Relaxed structures from a DFT study of K on Ta's site in Ta2O5 (C2/c)

They can include metastable forms and reference structures, such as a clean host or a free molecule. Learned potentials proposed many of the starting structures, and made any amorphous part.

A periodic cell (KO120Ta47, charge -1, atomic moments summing to 0.9 μB), relaxed in r2SCAN:
168
Lattice="-12.8228 0 -0.0563 -3.7247 7.3006 -10.7666 -3.7247 -7.3006 -10.7666" pbc="T T T"
O -8.019 -0.076 -20.522
O -10.599 -0.344 -19.53
O -7.874 0.646 -19.401
O -13.101 0.29 -19.048
O -15.991 -0.304 -18.734
O -12.112 -2.094 -18.195
O -18.461 0.307 -17.994
Ta -16.752 1.213 -17.705
Ta -10.268 -1.189 -17.6
Ta -13.142 1.309 -17.492
O -14.9 1.924 -17.521
Ta -6.667 -1.189 -17.416
O -8.487 -0.557 -17.403
O -17.664 -2.112 -16.865
O -11.257 0.359 -16.886
O -17.68 2.805 -16.878
O -13.779 -0.271 -16.439
O -7.321 -2.731 -16.278
O -7.357 2.148 -16.308
O -10.272 -2.179 -16.037
O -16.619 0.282 -16.025
O -10.247 2.738 -16.031
O -12.761 -2.758 -15.501
O -12.763 2.077 -15.531
O -6.341 -0.381 -15.408
Ta -17.279 -1.18 -14.961
Ta -10.899 1.227 -14.975
Ta -17.335 3.626 -14.964
Ta -10.893 -3.666 -14.911
Ta -13.755 -1.16 -14.862
O -15.555 2.928 -14.858
O -9.118 -4.35 -14.791
O -15.51 -1.941 -14.816
O -9.133 0.495 -14.833
Ta -13.785 3.632 -14.771
Ta -7.316 -3.66 -14.712
Ta -7.355 1.191 -14.745
O -11.914 -0.333 -14.218
O -11.903 4.496 -14.211
O -5.469 -2.804 -14.1
O -5.503 2.078 -14.145
O -14.427 0.305 -13.691
O -14.402 5.109 -13.672
O -7.993 -2.157 -13.604
O -8.012 2.684 -13.606
O -14.456 -4.614 -13.532
O -17.298 -5.163 -13.372
O -10.907 -2.659 -13.363
O -10.908 2.131 -13.365
O -17.325 4.604 -13.387
O -17.3 -0.287 -13.34
O -13.389 -1.96 -12.907
O -6.98 0.342 -12.771
O -13.412 2.756 -12.833
O -7.031 5.221 -12.795
O -6.984 -4.533 -12.741
Ta -11.474 -1.108 -12.265
Ta -11.592 -6.108 -12.238
Ta -5.142 -3.668 -12.204
Ta -14.26 -3.391 -12.161
Ta -5.154 1.236 -12.208
O -16.199 1.93 -12.158
Ta -11.559 3.637 -12.248
O -9.791 4.362 -12.165
Ta -5.183 6.096 -12.242
Ta -8.058 -6.088 -12.072
O -9.841 -5.346 -12.147
O -9.722 -0.44 -12.117
Ta -14.421 1.226 -12.091
O -16.144 -3.077 -12.049
Ta -7.958 -1.205 -12.033
Ta -8.021 3.666 -12.045
Ta -14.444 6.041 -12.038
O -12.565 5.149 -11.567
O -12.768 -4.57 -11.463
O -12.573 0.366 -11.523
O -6.193 2.765 -11.465
O -6.141 -2.119 -11.438
O -15.062 -0.32 -10.984
O -15.151 4.505 -11.003
O -8.673 -2.689 -10.937
O -8.705 2.168 -10.916
O -8.722 7.047 -10.936
O -11.633 -2.163 -10.774
O -11.571 -7.015 -10.651
O -5.053 -4.73 -10.651
O -11.568 2.69 -10.66
O -5.2 5.09 -10.693
O -5.16 0.284 -10.622
K -15.189 -5.668 -10.31
O -14.148 -2.863 -10.158
O -14.01 6.75 -10.244
O -7.674 -5.196 -10.09
O -7.659 -0.333 -10.088
O -14.095 2.068 -10.129
O -7.699 4.524 -10.105
Ta -12.345 6.078 -9.56
Ta -5.952 -6.099 -9.537
O -10.459 -4.335 -9.499
Ta -12.253 -3.67 -9.517
Ta -5.828 -1.199 -9.497
O -10.477 0.48 -9.459
Ta -12.253 1.21 -9.547
Ta -5.865 3.635 -9.523
O -10.499 5.34 -9.514
O -4.061 -1.924 -9.423
Ta -15.113 -1.227 -9.367
Ta -8.707 1.2 -9.354
O -4.087 2.92 -9.404
Ta -15.131 3.617 -9.386
Ta -8.78 6.055 -9.364
Ta -8.705 -3.62 -9.339
O -6.869 -2.723 -8.775
O -13.276 -0.341 -8.834
O -6.871 2.091 -8.768
O -13.278 4.47 -8.804
O -13.108 -5.133 -8.712
O -3.062 -4.434 -8.269
O -9.389 -2.104 -8.274
O -2.971 0.283 -8.238
O -9.384 2.683 -8.221
O -2.945 5.132 -8.225
O -5.975 -5.057 -7.956
O -12.202 -2.617 -8.01
O -12.252 2.143 -7.963
O -5.858 4.615 -7.967
O -5.824 -0.251 -7.92
O -14.732 -2.056 -7.462
O -8.423 -4.448 -7.427
O -8.349 0.356 -7.402
O -14.773 2.764 -7.437
Ta -12.924 -1.184 -6.859
Ta -12.935 3.665 -6.866
Ta -6.474 -3.588 -6.845
Ta -6.526 1.244 -6.816
O -11.161 4.373 -6.769
Ta -2.951 -3.663 -6.713
O -4.746 -2.869 -6.688
Ta -9.389 -1.185 -6.669
O -11.15 -0.45 -6.75
O -4.747 1.956 -6.725
Ta -9.388 3.671 -6.662
Ta -2.981 1.235 -6.646
O -7.551 -2.044 -6.089
O -13.952 0.356 -6.131
O -7.543 2.784 -6.077
O -10.05 -2.699 -5.584
O -3.635 -0.276 -5.554
O -10.06 2.196 -5.506
O -12.92 -2.155 -5.299
O -12.927 2.693 -5.292
O -6.526 0.289 -5.243
O -9.046 -0.324 -4.715
O -2.615 2.072 -4.697
O -2.608 -2.757 -4.639
Ta -7.202 -1.255 -4.163
Ta -13.599 1.192 -4.194
O -5.429 -1.936 -4.052
O -11.826 0.487 -4.083
Ta -3.64 -1.253 -3.983
Ta -10.057 1.198 -3.954
O -1.811 -0.341 -3.392
O -8.224 2.116 -3.388
O -4.332 0.282 -2.88
O -7.223 -0.278 -2.573
O -9.733 0.343 -2.029
O -12.492 -0.494 -1.422
O -2.526 0.332 -0.739

A periodic cell (KO120Ta47, charge +1, atomic moments summing to 0.9 μB), relaxed in r2SCAN:
168
Lattice="-12.8228 0 -0.0563 -3.7247 7.3006 -10.7666 -3.7247 -7.3006 -10.7666" pbc="T T T"
O -7.844 0.714 -19.83
O -10.563 -0.345 -19.548
O -13.066 0.317 -19.061
O -15.961 -0.287 -18.727
O -7.494 1.478 -18.717
O -12.103 -2.07 -18.205
O -18.431 0.258 -17.988
Ta -16.74 1.2 -17.707
Ta -10.237 -1.173 -17.604
O -8.452 -0.537 -17.463
Ta -13.141 1.312 -17.495
O -14.896 1.938 -17.535
Ta -6.662 -1.234 -17.411
O -11.234 0.378 -16.893
O -17.697 2.811 -16.858
O -17.651 -2.123 -16.847
O -13.766 -0.252 -16.451
O -7.332 -2.736 -16.275
O -7.344 2.172 -16.294
O -10.255 -2.155 -16.036
O -16.619 0.301 -16.016
O -10.232 2.759 -16.049
O -12.75 -2.735 -15.501
O -12.733 2.094 -15.541
O -6.338 -0.374 -15.403
Ta -17.274 -1.171 -14.954
Ta -10.895 1.222 -14.972
Ta -10.888 -3.641 -14.909
Ta -13.75 -1.143 -14.868
Ta -17.228 3.6 -14.922
O -9.119 -4.343 -14.781
O -15.5 -1.922 -14.818
O -9.115 0.51 -14.845
O -15.491 2.915 -14.827
Ta -13.71 3.667 -14.764
Ta -7.322 -3.65 -14.696
Ta -7.34 1.179 -14.718
O -11.899 -0.314 -14.22
O -11.886 4.521 -14.21
O -5.478 -2.784 -14.103
O -5.48 2.105 -14.144
O -14.408 0.328 -13.699
O -14.397 5.13 -13.68
O -7.997 -2.134 -13.603
O -7.99 2.705 -13.612
O -14.46 -4.593 -13.509
O -10.893 -2.642 -13.354
O -10.889 2.157 -13.377
O -17.306 4.628 -13.383
O -17.299 -5.144 -13.344
O -17.299 -0.272 -13.334
O -13.378 -1.927 -12.918
O -6.977 0.375 -12.775
O -13.383 2.777 -12.826
O -7.009 5.251 -12.784
O -6.998 -4.512 -12.731
Ta -11.47 -1.104 -12.251
Ta -11.63 -6.086 -12.217
Ta -5.148 -3.622 -12.199
Ta -14.267 -3.337 -12.162
Ta -5.13 1.251 -12.197
O -16.181 1.948 -12.161
Ta -11.526 3.64 -12.227
O -9.767 4.381 -12.16
Ta -5.154 6.116 -12.196
O -9.86 -5.301 -12.136
O -16.148 -3.033 -12.059
O -9.726 -0.41 -12.109
Ta -14.396 1.248 -12.102
Ta -8.114 -6.016 -12.033
Ta -7.959 -1.176 -12.035
Ta -7.999 3.673 -12.043
Ta -14.421 6.012 -12.021
O -12.547 5.16 -11.561
O -12.777 -4.54 -11.455
O -12.573 0.376 -11.518
O -6.166 2.798 -11.462
O -6.16 -2.074 -11.442
O -15.074 -0.304 -10.998
O -15.126 4.488 -11.004
O -8.706 -2.651 -10.936
O -8.69 2.181 -10.922
O -8.679 7.076 -10.937
O -11.657 -2.15 -10.754
O -11.572 -6.989 -10.636
K -15.227 -5.694 -10.64
O -5.129 -4.629 -10.63
O -5.15 0.302 -10.61
O -11.548 2.692 -10.646
O -5.163 5.16 -10.621
O -14.181 -2.857 -10.15
O -14 6.76 -10.231
O -7.749 -5.147 -10.102
O -7.655 -0.314 -10.08
O -14.081 2.061 -10.123
O -7.681 4.538 -10.105
Ta -6.084 -6.031 -9.556
Ta -12.344 6.084 -9.553
O -10.493 -4.311 -9.475
Ta -12.295 -3.668 -9.507
Ta -5.832 -1.181 -9.494
Ta -12.249 1.209 -9.541
Ta -5.85 3.651 -9.512
O -10.485 5.362 -9.53
O -4.069 -1.931 -9.42
Ta -15.134 -1.192 -9.386
O -10.471 0.486 -9.448
Ta -8.705 1.223 -9.354
O -4.08 2.915 -9.409
Ta -15.124 3.602 -9.379
Ta -8.768 6.055 -9.363
Ta -8.771 -3.523 -9.316
O -6.883 -2.713 -8.776
O -13.288 -0.35 -8.808
O -6.86 2.101 -8.762
O -13.264 4.476 -8.793
O -13.191 -5.11 -8.695
O -3.13 -4.689 -8.272
O -9.421 -2.045 -8.253
O -2.974 0.274 -8.215
O -9.374 2.702 -8.221
O -2.94 5.115 -8.233
O -6.022 -5.084 -7.975
O -12.225 -2.611 -7.997
O -12.245 2.139 -7.957
O -5.827 -0.248 -7.907
O -5.857 4.604 -7.943
O -14.787 -2.143 -7.483
O -8.405 -4.41 -7.421
O -8.35 0.378 -7.387
O -14.762 2.758 -7.434
Ta -12.909 -1.17 -6.859
Ta -12.915 3.669 -6.864
Ta -6.544 -3.562 -6.834
O -4.712 -2.956 -6.777
Ta -6.513 1.269 -6.817
O -11.148 4.383 -6.765
O -11.165 -0.428 -6.708
O -4.732 1.961 -6.712
Ta -9.37 3.69 -6.662
Ta -9.39 -1.124 -6.628
Ta -2.965 1.245 -6.627
Ta -2.928 -3.506 -6.403
O -7.538 -2.02 -6.088
O -13.957 0.338 -6.116
O -7.534 2.803 -6.073
O -10.026 -2.679 -5.583
O -3.628 -0.278 -5.529
O -10.053 2.214 -5.5
O -12.954 -2.173 -5.306
O -12.915 2.69 -5.289
O -6.524 0.311 -5.236
O -2.651 -2.744 -4.67
O -9.037 -0.306 -4.7
O -2.61 2.08 -4.685
Ta -13.587 1.223 -4.17
Ta -7.182 -1.203 -4.137
O -5.409 -1.905 -4.046
O -11.819 0.504 -4.05
Ta -3.664 -1.129 -3.89
Ta -10.056 1.237 -3.938
O -1.805 -0.321 -3.364
O -8.225 2.14 -3.376
O -4.364 0.353 -2.873
O -7.205 -0.249 -2.549
O -9.725 0.358 -2.007
O -12.47 -0.483 -1.329
O -2.455 0.368 -0.685

A periodic cell (KO120Ta47, charge +3, atomic moments summing to 0.9 μB), relaxed in r2SCAN:
168
Lattice="-12.8228 0 -0.0563 -3.7247 7.3006 -10.7666 -3.7247 -7.3006 -10.7666" pbc="T T T"
O -10.455 -0.31 -19.57
O -13.009 0.331 -19.074
O -7.736 1.472 -19.053
O -15.967 -0.292 -18.752
O -12.085 -2.054 -18.22
O -18.456 0.305 -18.045
Ta -16.737 1.204 -17.724
Ta -10.217 -1.161 -17.621
O -14.895 1.93 -17.559
O -8.441 -0.527 -17.501
Ta -13.134 1.316 -17.5
Ta -6.643 -1.19 -17.434
O -17.652 -2.109 -16.861
O -11.234 0.374 -16.897
O -17.705 2.799 -16.886
O -13.779 -0.256 -16.465
O -7.321 -2.724 -16.278
O -7.367 2.142 -16.316
O -10.246 -2.14 -16.033
O -16.625 0.304 -16.031
O -10.246 2.768 -16.019
O -12.759 -2.726 -15.508
O -12.743 2.081 -15.545
O -6.341 -0.38 -15.421
Ta -17.269 -1.159 -14.973
Ta -10.903 1.211 -14.978
Ta -10.879 -3.604 -14.924
Ta -13.766 -1.132 -14.88
O -15.511 2.918 -14.852
Ta -17.261 3.598 -14.943
O -9.117 -4.331 -14.775
O -15.509 -1.926 -14.845
O -9.125 0.491 -14.848
Ta -13.735 3.653 -14.774
Ta -7.317 -3.634 -14.708
Ta -7.354 1.174 -14.728
O -11.921 -0.333 -14.208
O -5.49 2.094 -14.153
O -11.878 4.51 -14.224
O -5.442 -2.833 -14.086
O -14.422 0.312 -13.69
O -14.389 5.135 -13.706
O -14.691 -4.589 -13.569
O -7.958 -2.159 -13.567
O -7.988 2.7 -13.624
O -10.906 -2.642 -13.354
O -10.9 2.129 -13.375
O -17.318 4.641 -13.417
O -16.98 -5.13 -13.319
O -17.321 -0.28 -13.344
O -13.418 -1.978 -12.899
O -15.697 -5.344 -12.777
O -6.865 -4.568 -12.751
O -6.992 0.364 -12.775
O -13.396 2.77 -12.843
O -7 5.255 -12.801
Ta -11.504 -1.1 -12.261
Ta -11.63 -6.087 -12.247
O -9.842 -5.328 -12.163
Ta -5.214 -3.524 -12.167
Ta -5.142 1.247 -12.203
O -16.195 1.942 -12.166
Ta -11.523 3.627 -12.243
O -9.767 4.373 -12.182
Ta -5.149 6.107 -12.182
Ta -8.087 -6.058 -12.056
O -16.199 -2.886 -12.114
O -9.757 -0.405 -12.119
Ta -14.411 1.253 -12.1
Ta -7.995 3.672 -12.056
Ta -14.356 -3.26 -12.022
Ta -8.008 -1.145 -12.02
Ta -14.413 6.002 -12.036
O -12.531 5.158 -11.587
O -12.868 -4.555 -11.48
O -12.591 0.364 -11.517
O -6.173 2.791 -11.468
O -6.161 -2.072 -11.401
O -15.085 -0.311 -10.993
O -15.118 4.467 -11.034
O -8.684 -2.67 -10.948
O -8.7 2.188 -10.931
O -8.651 7.081 -10.95
O -11.688 -2.179 -10.775
O -11.581 -6.982 -10.664
O -4.998 -4.677 -10.666
O -5.166 0.306 -10.606
O -11.561 2.691 -10.648
O -5.148 5.137 -10.623
K -15.184 -5.83 -10.239
O -13.972 6.706 -10.246
O -7.661 -5.136 -10.105
O -14.221 -2.851 -10.132
O -7.674 -0.317 -10.086
O -14.092 2.057 -10.122
O -7.666 4.545 -10.117
Ta -6.019 -5.955 -9.551
Ta -12.24 -3.725 -9.571
Ta -12.31 6.063 -9.567
O -10.459 -4.357 -9.518
Ta -5.843 -1.142 -9.455
O -10.484 0.491 -9.454
Ta -12.259 1.222 -9.539
Ta -5.852 3.636 -9.509
O -10.443 5.373 -9.543
O -4.092 -1.917 -9.404
Ta -8.725 1.24 -9.358
O -4.076 2.912 -9.398
Ta -15.129 3.615 -9.394
Ta -8.732 6.062 -9.362
Ta -8.741 -3.526 -9.317
Ta -15.175 -1.135 -9.347
O -6.889 -2.697 -8.764
O -13.301 -0.363 -8.815
O -6.874 2.096 -8.762
O -13.247 4.467 -8.804
O -13.175 -5.111 -8.716
O -9.444 -2.047 -8.312
O -2.922 5.145 -8.256
O -3.362 -4.657 -8.248
O -3.008 0.312 -8.204
O -9.38 2.712 -8.218
O -12.175 -2.667 -8.039
O -6.104 -5.065 -7.935
O -5.819 -0.232 -7.867
O -12.257 2.135 -7.947
O -5.861 4.598 -7.944
O -14.784 -2.166 -7.509
O -8.437 -4.385 -7.416
O -8.365 0.372 -7.389
O -14.777 2.773 -7.428
Ta -12.889 -1.277 -6.944
Ta -12.916 3.689 -6.882
Ta -6.547 -3.546 -6.801
Ta -6.574 1.268 -6.803
O -11.151 4.402 -6.781
O -4.738 -2.921 -6.735
Ta -9.411 -1.165 -6.674
O -11.176 -0.455 -6.739
O -4.782 2.007 -6.708
Ta -9.376 3.718 -6.666
Ta -3.047 1.315 -6.627
Ta -2.958 -3.584 -6.483
O -13.922 0.323 -6.153
O -7.548 -2.003 -6.085
O -7.552 2.818 -6.066
O -10.026 -2.697 -5.608
O -3.595 -0.239 -5.526
O -10.051 2.217 -5.509
O -12.968 -2.181 -5.338
O -12.91 2.704 -5.294
O -6.554 0.319 -5.222
O -2.666 -2.768 -4.716
O -9.048 -0.341 -4.745
O -2.573 2.086 -4.687
Ta -13.572 1.094 -4.421
O -5.384 -1.909 -4.056
Ta -7.151 -1.247 -4.146
O -11.815 0.505 -4.11
Ta -9.979 1.149 -4.017
Ta -3.62 -1.165 -3.921
O -1.78 -0.28 -3.366
O -8.329 2.186 -3.376
O -4.339 0.332 -2.885
O -7.233 -0.235 -2.585
O -9.746 0.375 -2.052
O -12.466 -0.511 -1.291
O -2.422 0.366 -0.672

A periodic cell (KO50Ta19, charge +4, net moment 2 μB), relaxed in HSE06:
70
Lattice="6.4114 -7.3006 0.0282 -7.7548 -2.4335 5.341 -5.068 -7.3006 -5.3974" pbc="T T T"
O -2.675 -8.411 -4.676
Ta -1.146 -13.253 -4.246
Ta -3.486 -10.415 -4.04
O -1.631 -10.195 -3.359
O -1.97 -14.872 -3.277
O -4.965 -5.7 -2.951
O 1.917 -11.903 -2.926
O -4.399 -9.236 -2.894
O -7.227 -9.975 -2.56
O -0.824 -12.546 -2.543
O -0.821 -7.623 -2.532
O -3.27 -11.626 -2.141
O 3.139 -9.468 -1.994
O -3.302 -7.008 -1.75
Ta -1.273 -11.013 -1.462
Ta -7.955 -8.546 -1.514
Ta -1.576 -6.151 -1.499
O -5.999 -12.723 -1.269
O 0.481 -10.331 -1.322
O -6.196 -7.774 -1.326
Ta 1.988 -6.019 -1.275
O 0.276 -5.429 -1.322
Ta -4.126 -12.93 -1.196
Ta -4.446 -8.433 -1.209
Ta 2.269 -10.805 -0.882
O -8.753 -11.915 -0.763
O -2.74 -14.28 -0.667
O -2.377 -9.47 -0.714
O 3.957 -7.018 -0.551
O -2.431 -4.508 -0.568
O 1.355 -2.998 -0.484
O -4.914 -10.051 -0.156
O -4.863 -5.198 -0.184
O -1.528 -12.004 0.042
O 1.458 -7.491 -0.017
O -7.707 -14.506 0.132
O -8.097 -9.406 0.136
O -1.439 -7.048 0.194
O -1.483 -2.208 0.152
K -11.171 -8.468 0.437
O -4.032 -12.553 0.694
O -3.939 -7.742 0.718
O 2.398 -5.078 0.672
O -3.998 -2.741 0.778
Ta -2.108 -8.643 0.986
Ta -8.481 -10.951 1.222
O -6.717 -11.675 1.293
O -0.344 -9.299 1.294
Ta -8.458 -6.162 1.307
Ta -1.858 -3.751 1.319
O -6.669 -6.794 1.368
Ta -4.885 -6.119 1.418
Ta -4.989 -10.907 1.48
Ta 1.372 -8.523 1.488
O -0.114 -4.218 1.465
O -2.944 -5.316 2.047
O -3.153 -10.038 2.076
O -9.445 -7.537 2.144
O -5.486 -4.614 2.441
O -5.727 -9.488 2.558
O 0.46 -7.049 2.707
O -8.466 -5.046 2.751
O -1.746 -7.668 2.893
O -4.464 -7.054 3.343
O -0.497 -7.86 3.42
O -4.731 -2.102 3.391
Ta -2.75 -10.942 3.947
Ta -2.745 -6.08 3.976
Ta -5.66 -3.804 4.084
O -7.393 -2.983 4.145

A periodic cell (KO50Ta19, charge +3, net moment 1 μB), relaxed in HSE06:
70
Lattice="6.4114 -7.3006 0.0282 -7.7548 -2.4335 5.341 -5.068 -7.3006 -5.3974" pbc="T T T"
Ta -0.998 -13.273 -4.173
Ta -3.616 -10.679 -3.953
O -1.753 -10.105 -3.356
O -1.903 -14.904 -3.339
O -4.322 -9.276 -2.919
O -5.302 -5.876 -2.895
O 1.736 -12.038 -2.816
O -7.247 -9.995 -2.609
O -1.013 -12.47 -2.501
O -0.753 -7.606 -2.518
O -3.344 -11.651 -2.054
O 3.148 -9.5 -2.029
O -3.245 -7.004 -1.771
Ta -7.918 -8.545 -1.495
Ta -1.518 -6.138 -1.507
Ta -1.326 -10.918 -1.425
O -6.159 -7.807 -1.371
O -6.008 -12.73 -1.274
O 0.431 -10.281 -1.299
O 0.341 -5.416 -1.286
Ta -4.159 -13.021 -1.193
Ta -4.385 -8.407 -1.238
Ta 2.047 -6.064 -1.235
Ta 2.215 -10.96 -1.124
O -2.704 -14.315 -0.663
O -8.759 -11.921 -0.726
O -2.413 -9.407 -0.696
O 3.985 -7.015 -0.552
O -2.443 -4.529 -0.622
O 1.416 -2.859 -0.298
O -4.897 -10.018 -0.161
O -4.901 -5.212 -0.154
O 1.483 -7.546 -0.058
O -7.699 -14.476 0.121
O -1.532 -11.937 0.073
O -7.884 -9.421 0.111
O -1.464 -2.22 0.131
O -1.419 -7.027 0.198
O -10.243 -10.406 0.512
K -11.399 -8.285 0.563
O -3.99 -2.839 0.647
O -4.036 -12.584 0.679
O -3.925 -7.712 0.723
O 2.47 -5.151 0.713
Ta -2.09 -8.597 1.032
Ta -8.515 -10.923 1.216
O -6.713 -11.658 1.271
O -0.321 -9.272 1.289
O -6.687 -6.803 1.349
Ta -8.456 -6.142 1.293
Ta -1.976 -3.742 1.264
Ta -5.004 -10.905 1.448
Ta 1.472 -8.636 1.411
Ta -4.914 -6.107 1.449
O -0.231 -4.342 1.46
O -2.979 -5.322 2.041
O -3.125 -10.028 2.066
O -9.408 -7.532 2.138
O -5.486 -4.64 2.523
O -5.679 -9.49 2.564
O 0.525 -7.088 2.651
O -8.446 -5.048 2.755
O -1.696 -7.647 2.912
O -4.678 -2.098 3.334
O -0.423 -7.837 3.416
O -4.447 -7.069 3.368
Ta -2.764 -10.944 3.932
Ta -2.77 -6.062 3.975
Ta -5.649 -3.687 4.131
O -7.41 -2.961 4.142

A periodic cell (KO50Ta19, charge +2), relaxed in HSE06:
70
Lattice="6.4114 -7.3006 0.0282 -7.7548 -2.4335 5.341 -5.068 -7.3006 -5.3974" pbc="T T T"
Ta -1.061 -13.27 -4.237
Ta -3.595 -10.657 -4.026
O -5.301 -6.612 -3.633
O -1.769 -14.895 -3.36
O -1.753 -10.073 -3.437
O -4.315 -9.29 -2.956
O 1.958 -12.091 -2.917
O -4.917 -5.906 -2.652
O -0.833 -12.386 -2.635
O -7.165 -9.981 -2.61
O -0.792 -7.595 -2.583
O -3.245 -11.622 -2.151
O 3.145 -9.489 -2.07
O -3.274 -7.004 -1.803
Ta -1.324 -10.863 -1.465
Ta -7.823 -8.513 -1.529
Ta -1.507 -6.126 -1.529
O 0.469 -10.271 -1.389
O 0.322 -5.422 -1.369
Ta -4.074 -13.033 -1.348
O -5.961 -12.832 -1.293
O -6.062 -7.823 -1.318
Ta 2.055 -6.07 -1.334
Ta -4.296 -8.532 -1.217
Ta 2.241 -10.79 -0.93
O -8.786 -11.918 -0.816
O -2.596 -14.279 -0.705
O -2.413 -9.395 -0.738
O 3.987 -6.986 -0.656
O -2.445 -4.496 -0.652
O 1.402 -2.81 -0.359
O -4.89 -10.118 -0.215
O -4.899 -5.153 -0.198
O 1.5 -7.508 -0.079
K -5.078 -15.45 0.006
O -1.512 -11.932 -0.011
O -7.727 -14.453 0.064
O -7.831 -9.412 0.07
O -1.444 -7.023 0.129
O -1.448 -2.201 0.074
O -10.25 -10.315 0.461
O -4.014 -12.633 0.619
O 2.423 -5.135 0.649
O -3.957 -7.717 0.685
O -3.968 -2.713 0.713
Ta -8.543 -10.891 1.132
O -6.734 -11.682 1.227
Ta -2.106 -8.515 1.202
Ta -8.514 -6.147 1.24
O -0.315 -9.229 1.304
O -6.714 -6.776 1.278
Ta -1.95 -3.719 1.255
Ta -5.008 -11.001 1.413
Ta -4.947 -6.105 1.393
O -0.211 -4.335 1.433
Ta 1.363 -8.405 1.522
O -3.133 -10.079 1.992
O -2.998 -5.24 1.975
O -9.475 -7.535 2.072
O -5.512 -4.599 2.425
O -5.68 -9.523 2.491
O 0.773 -6.996 2.673
O -8.457 -5.048 2.703
O -2.051 -7.627 2.809
O -4.584 -7.005 3.317
O -4.629 -2.066 3.325
Ta -2.713 -10.916 3.88
Ta -2.705 -6.123 3.887
O -0.951 -10.24 4.067
Ta -5.561 -3.693 4.058

A periodic cell (KO50Ta19, charge +1, net moment 1 μB), relaxed in HSE06:
70
Lattice="6.4114 -7.3006 0.0282 -7.7548 -2.4335 5.341 -5.068 -7.3006 -5.3974" pbc="T T T"
Ta -0.998 -13.325 -4.215
Ta -3.588 -10.733 -4.056
O -5.466 -6.544 -3.691
O -1.784 -14.927 -3.374
O -1.758 -10.071 -3.442
O -4.293 -9.331 -2.969
O 1.945 -12.024 -2.884
O -0.96 -12.39 -2.631
O -7.168 -9.988 -2.629
O -0.748 -7.598 -2.595
O -5.131 -5.791 -2.599
O -3.291 -11.617 -2.128
O 3.154 -9.48 -2.074
O -3.215 -7.035 -1.809
Ta -1.344 -10.856 -1.466
Ta -7.814 -8.52 -1.531
Ta -1.517 -6.141 -1.548
Ta -4.078 -13.061 -1.352
O 0.447 -10.26 -1.385
O 0.337 -5.422 -1.365
O -5.954 -12.842 -1.295
Ta -4.274 -8.507 -1.282
O -6.063 -7.832 -1.338
Ta 2.059 -6.055 -1.314
Ta 2.229 -10.804 -0.996
O -8.777 -11.906 -0.836
O -2.584 -14.293 -0.706
O -2.415 -9.395 -0.739
O 3.997 -6.985 -0.661
O -2.444 -4.502 -0.68
O 1.405 -2.799 -0.353
O -4.881 -10.079 -0.211
O -4.893 -5.139 -0.188
O 1.5 -7.526 -0.094
O -1.498 -11.921 -0.005
O -7.781 -14.405 0.059
O -7.822 -9.431 0.056
O -1.402 -7.013 0.141
O -1.445 -2.194 0.058
K -5.03 -15.46 0.182
O -10.224 -10.318 0.453
O -3.997 -12.629 0.616
O 2.428 -5.147 0.636
O -3.941 -7.701 0.672
O -3.965 -2.726 0.679
Ta -8.526 -10.917 1.134
O -6.714 -11.676 1.212
Ta -2.099 -8.486 1.182
Ta -8.493 -6.137 1.234
Ta -1.973 -3.711 1.226
O -0.318 -9.242 1.297
O -6.699 -6.777 1.26
Ta -4.986 -10.97 1.395
Ta -4.932 -6.102 1.39
O -0.234 -4.343 1.397
Ta 1.37 -8.432 1.499
O -3.118 -10.079 1.986
O -3.004 -5.237 1.954
O -9.402 -7.544 2.065
O -5.518 -4.602 2.435
O -5.655 -9.518 2.502
O 0.783 -7.008 2.655
O -8.442 -5.045 2.706
O -2.053 -7.629 2.806
O -4.58 -6.996 3.307
O -4.629 -2.073 3.316
Ta -2.7 -10.903 3.869
Ta -2.711 -6.124 3.885
O -0.944 -10.217 4.069
Ta -5.556 -3.676 4.058

A periodic cell (KO50Ta19, net moment 2 μB), relaxed in HSE06:
70
Lattice="6.4114 -7.3006 0.0282 -7.7548 -2.4335 5.341 -5.068 -7.3006 -5.3974" pbc="T T T"
Ta -1.148 -13.224 -4.228
O -5.624 -7.242 -4.15
Ta -3.706 -10.682 -3.991
O -1.772 -10.068 -3.416
O -1.774 -14.873 -3.344
O -5.129 -6.727 -3.18
O 2.089 -11.735 -2.851
O -4.298 -9.288 -2.882
O -0.785 -12.394 -2.637
O -7.164 -9.95 -2.599
O -0.771 -7.591 -2.573
O -3.266 -11.662 -2.166
O 3.197 -9.351 -2.032
O -3.215 -7.004 -1.745
Ta -1.308 -10.834 -1.476
Ta -7.825 -8.515 -1.487
Ta -1.514 -6.1 -1.517
Ta -4.07 -13.106 -1.388
Ta 2.054 -6.073 -1.371
O -5.953 -12.863 -1.255
Ta 2.206 -10.963 -1.313
O 0.405 -10.174 -1.295
O -6.066 -7.823 -1.261
O 0.336 -5.409 -1.342
Ta -4.263 -8.47 -1.16
O -8.777 -11.92 -0.781
O -2.586 -14.293 -0.673
O -2.4 -9.389 -0.705
O 3.942 -6.934 -0.675
O -2.424 -4.49 -0.671
O 1.388 -2.734 -0.289
O -4.867 -10.085 -0.187
O -4.89 -5.137 -0.164
O 1.512 -7.505 -0.093
O -1.479 -11.934 -0.031
O -7.729 -14.475 0.096
O -7.828 -9.429 0.087
O -1.434 -2.152 0.057
O -1.385 -7.005 0.164
K -4.993 -15.335 0.411
O -10.232 -10.277 0.481
O -3.977 -12.617 0.619
O -3.93 -7.678 0.721
O 2.349 -5.1 0.658
O -3.908 -2.716 0.748
O -6.722 -11.658 1.23
Ta -8.547 -10.923 1.168
Ta -2.047 -8.48 1.212
Ta -8.467 -6.096 1.245
Ta -2.111 -3.635 1.212
O -0.289 -9.24 1.339
O -6.679 -6.749 1.302
Ta -4.973 -11.018 1.402
Ta 1.456 -8.525 1.435
Ta -4.917 -6.045 1.415
O -0.316 -4.269 1.403
O -3.114 -10.04 1.977
O -3.013 -5.225 2.014
O -9.325 -7.535 2.077
O -5.683 -9.494 2.446
O -5.528 -4.578 2.488
O 0.823 -7.027 2.651
O -8.436 -5.002 2.712
O -2.049 -7.607 2.827
O -4.579 -6.991 3.357
O -4.614 -2.054 3.354
Ta -2.759 -10.873 3.869
Ta -2.711 -6.121 3.929
O -0.96 -10.17 4.058
Ta -5.606 -3.617 4.089
